Relaxed surfaces of La3GdO (Pm-3m)

Miller indices refer to the conventional cell with roughly a = 5.2 Å. A slab's termination, or an adsorbate's site, needn't be the most stable one. Unless it was free, the lattice is the bulk crystal's, which may come from another functional.

A (111) slab (8 Gd, 24 La and 8 O atoms), relaxed in r2SCAN+rVV10:
40
Lattice="7.326 0 0 0 12.6512 0 0 0 27.5854" pbc="T T F"
La 1.955 11.504 9.246
La 5.371 11.504 9.246
La 0 2.237 9.332
La 1.699 5.251 9.316
La 5.627 5.251 9.316
Gd 3.663 2.201 9.428
Gd 0 8.376 9.41
La 3.663 8.43 9.428
O 0 12.616 9.452
O 0 4.253 10.833
O 3.663 10.49 10.794
Gd 0 12.588 11.997
Gd 3.663 6.256 12.128
La 1.836 3.124 12.297
La 5.49 3.124 12.297
La 0 6.323 12.331
La 1.825 9.454 12.321
La 5.502 9.454 12.321
La 3.663 12.614 12.285
O 3.663 2.038 13.774
O 0 8.417 13.812
La 1.839 1 15.265
La 5.488 1 15.265
La 3.663 4.131 15.255
La 1.827 7.33 15.289
La 5.499 7.33 15.289
La 0 10.492 15.301
Gd 0 4.197 15.459
Gd 3.663 10.517 15.588
O 3.663 6.2 16.752
O 0 12.616 16.792
O 3.663 10.489 18.133
La 0 2.024 18.158
Gd 3.663 2.078 18.177
Gd 0 8.252 18.159
La 1.963 5.203 18.27
La 5.363 5.203 18.27
La 3.663 8.217 18.254
La 1.708 11.6 18.34
La 5.618 11.6 18.34

A (111) slab (8 Gd, 24 La and 8 O atoms), relaxed in r2SCAN+rVV10 with the first 20 atoms held:
40
Lattice="7.326 0 0 0 12.6512 0 0 0 26.0922" pbc="T T F"
O 3.663 6.307 10.806
O 0 12.632 10.806
La 0 2.083 12.3
Gd 3.663 2.083 12.3
La 1.832 5.246 12.3
La 5.495 5.246 12.3
Gd 0 8.409 12.3
La 3.663 8.409 12.3
La 1.832 11.572 12.3
La 5.495 11.572 12.3
O 0 4.185 13.793
O 3.663 10.511 13.793
La 1.832 3.125 15.286
La 5.495 3.125 15.286
La 0 6.288 15.286
Gd 3.663 6.288 15.286
La 1.832 9.45 15.286
La 5.495 9.45 15.286
Gd 0 12.613 15.286
La 3.663 12.613 15.286
La 1.729 1.008 9.331
La 5.597 1.008 9.331
La 1.934 7.334 9.331
La 5.392 7.334 9.331
Gd 0 4.205 9.372
La 3.663 4.293 9.398
Gd 3.663 10.531 9.372
La 0 10.618 9.398
O 3.663 2.072 9.615
O 0 8.398 9.615
O 3.663 2.018 16.776
O 0 8.344 16.776
La 3.663 4.112 18.137
La 0 10.437 18.137
Gd 0 4.145 18.205
Gd 3.663 10.471 18.205
La 1.935 1.058 18.313
La 5.391 1.058 18.313
La 1.728 7.384 18.313
La 5.598 7.384 18.313

A (100) slab (4 Gd, 12 La and 4 O atoms), relaxed in r2SCAN+rVV10 with the first 10 atoms held:
20
Lattice="7.326 0 0 0 7.326 0 0 0 23.3756" pbc="T T F"
Gd 0 0 10.399
La 3.663 0 10.399
La 0 3.663 10.399
Gd 3.663 3.663 10.399
O 3.663 0 12.977
La 1.832 1.832 12.977
La 5.495 1.832 12.977
O 0 3.663 12.977
La 1.832 5.495 12.977
La 5.495 5.495 12.977
O 3.663 0 7.815
La 1.832 1.832 7.796
La 5.495 1.832 7.796
O 0 3.663 7.815
La 1.832 5.495 7.796
La 5.495 5.495 7.796
La 3.663 0 15.362
La 0 3.663 15.362
Gd 0 0 15.488
Gd 3.663 3.663 15.488

A (221) slab (12 Gd, 36 La and 12 O atoms), relaxed in r2SCAN+rVV10 with the first 20 atoms held:
60
Lattice="11.5731 0 0 4.5961 13.878 0 0 0 25.1182" pbc="T T F"
La 8.105 3.099 11.267
O 3.468 6.569 11.267
La 9.254 6.569 11.267
La 10.403 10.038 11.267
O 5.766 13.508 11.267
La 11.552 13.508 11.267
Gd 4.638 2.331 12.128
La 5.787 5.801 12.128
Gd 6.936 9.27 12.128
La 8.085 12.74 12.128
La 1.17 1.564 12.99
La 2.319 5.033 12.99
O 8.105 5.033 12.99
La 3.468 8.503 12.99
La 4.617 11.972 12.99
O 10.403 11.972 12.99
Gd 9.275 0.796 13.852
La 10.424 4.265 13.852
Gd 11.573 7.735 13.852
La 12.722 11.204 13.852
La 9.498 2.509 8.011
La 10.742 6.142 8.005
La 11.796 9.448 8.011
La 13.04 13.081 8.005
La 5.944 1.858 8.598
Gd 7.208 5.309 8.632
La 8.242 8.797 8.598
Gd 9.506 12.248 8.632
O 3.894 2.569 9.276
O 6.192 9.508 9.276
La 2.192 1.132 9.533
O 8.173 1.13 9.519
La 3.395 4.748 9.525
La 4.49 8.071 9.533
O 10.471 8.069 9.519
La 5.693 11.687 9.525
Gd 11.508 3.865 10.515
Gd 13.806 10.804 10.515
La 10.346 0.377 10.65
La 12.644 7.316 10.65
La 8.074 6.918 14.634
La 10.372 13.857 14.634
La 6.975 3.555 14.656
La 9.273 10.494 14.656
O 1.177 3.498 14.774
O 3.475 10.437 14.774
Gd 4.536 6.214 15.629
Gd 6.834 13.153 15.629
La 3.516 2.704 15.715
La 5.814 9.643 15.715
O 5.821 1.972 16.188
O 8.119 8.911 16.188
La 11.536 2.049 16.335
La 13.834 8.988 16.335
La 12.704 5.28 16.449
La 15.002 12.219 16.449
Gd 9.256 4.702 17.162
Gd 11.554 11.641 17.162
La 7.372 1.377 17.557
La 9.67 8.316 17.557

A (211) slab (12 Gd, 36 La and 12 O atoms, net moment 1.3 μB), relaxed in r2SCAN+rVV10 with the first 26 atoms held:
60
Lattice="7.326 0 0 0 17.9183 0 0 0 28.2911" pbc="T T F"
Gd 0 2.969 12.037
La 3.663 2.969 12.037
O 0 7.448 12.037
Gd 0 11.928 12.037
La 3.663 11.928 12.037
O 0 16.407 12.037
La 1.832 5.95 13.091
La 5.495 5.95 13.091
La 1.832 14.91 13.091
La 5.495 14.91 13.091
O 3.663 4.453 14.146
La 0 8.932 14.146
Gd 3.663 8.932 14.146
O 3.663 13.412 14.146
La 0 17.892 14.146
Gd 3.663 17.892 14.146
La 1.832 2.955 15.2
La 5.495 2.955 15.2
La 1.832 11.914 15.2
La 5.495 11.914 15.2
O 0 1.457 16.254
Gd 0 5.937 16.254
La 3.663 5.937 16.254
O 0 10.417 16.254
Gd 0 14.896 16.254
La 3.663 14.896 16.254
Gd 0 17.745 7.933
La 3.663 17.656 7.99
La 1.899 2.793 8.846
La 5.427 2.793 8.846
La 2.017 11.737 8.853
La 5.309 11.737 8.853
O 0 3.825 9.501
O 3.663 1.353 9.855
O 3.663 10.41 9.926
Gd 3.663 5.886 9.963
La 0 6.031 10.02
Gd 3.663 14.817 10
La 0 14.945 10.036
La 1.872 8.936 11.036
La 5.454 8.936 11.036
La 1.825 17.845 11.001
La 5.501 17.845 11.001
La 1.855 8.966 17.264
La 5.471 8.966 17.264
La 1.829 17.884 17.266
La 5.497 17.884 17.266
La 0 2.901 18.278
Gd 3.663 2.981 18.342
O 3.663 7.483 18.344
La 0 11.821 18.275
Gd 3.663 12.02 18.362
O 3.663 16.407 18.359
O 0 5.194 18.835
La 1.932 6.157 19.377
La 5.394 6.157 19.377
La 1.917 15.003 19.492
La 5.409 15.003 19.492
La 3.663 0.015 20.262
Gd 0 17.807 20.323
